Computed properties of Te2SeSO8 (Cm)

Te2SeSO8 was modelled from TeSO4 (Ima2; itself a constructed crystal) by replacing 50% of the S by Se in an ordered pattern.

VASP relaxed the cell in r2SCAN, with PBE PAW potentials (O, S, Se, Te), a 520 eV cutoff, Gaussian smearing of 0.02 eV. That geometry also served for the hybrid HSE06 (VASP). A copy was also relaxed with PBEsol (GPAW).

Computing times, on virtual CPUs of a shared Intel Xeon server
Method | k-points | One run
r2SCAN (VASP) | 6×6×6 | not given
PBEsol (GPAW) | 6×6×6 | 3.3 min on 6 CPUs
r2SCAN+D3(BJ) (GPAW) | 6×6×6 | 8.9 min on 8 CPUs
TASK (VASP) | 6×6×6 | not given
DSH (VASP) | 3×3×3 | not given
HSE06 (VASP) | 3×3×3 | not given
One run is the wall time to compute the 12-atom cell from scratch, at fixed geometry with those k-points, plus any analysis of its bands, orbitals and charges, which differs between methods. One run of DSH (VASP) leaves out the run for its permittivity.

Spin-orbit coupling is left out of the properties listed below, though the crystal holds Te. The formation energy's elemental references include the S8 molecule. Optical values are for the mean permittivity over polarisations, from direct transitions, broadened by 0.1 eV or more, and lack excitons, local fields and phonons. They have a k-mesh of their own (8×8×8), which can leave them a few per cent off. For HSE06 they come from the transitions of r2SCAN, all moved by the difference between the direct gaps, which can jump by a few tenths of an eV where that gap changes its k-point or its bands. The onset of absorption is not the band gap. In tests on known crystals, it was typically 23% too low in PBEsol and 8% too low in r2SCAN, but 9% too high with the hybrid HSE06.

{"space_group": "Cm (No. 8)", "abc_angstrom": [13.028, 6.66, 4.435], "angles": [90, 108.21, 90], "sites": [["O", "2a", 0.5482, 0, 0.1792], ["O", "2a", 0.4519, 0, 0.5909], ["O", "2a", 0.2514, 0, 0.338], ["O", "2a", 0.7525, 0, 0.309], ["O", "4b", 0.1126, 0.1875, 0.8492], ["O", "4b", 0.3906, 0.3229, 0.1421], ["Se", "2a", 0.118, 0, 0.1228], ["S", "2a", 0.8725, 0, 0.3514], ["Te", "2a", 0.6119, 0, 0.8465], ["Te", "2a", 0.3871, 0, 0.1447]]}

Method | Band gap (eV) | Formation energy (eV/atom) | Volume per atom (Å³) | Onset of strong absorption (10 per μm), in eV
r2SCAN | 3.31 | −1.039 | 15.23 | 3.66
HSE06 | 4.15 | n/a | n/a | 4.41
PBEsol | 2.78 | −1.032 | 15.04 | 3.10

In r2SCAN the gap is indirect; the valence edge is mainly O p. The machine-learned potential SevenNet-0 disagrees on the volume per atom, giving 16.51 Å³.

At 0 K, the machine-learned potential SevenNet-0 finds it unstable, with imaginary vibration at the zone centre (down to 35i cm⁻¹).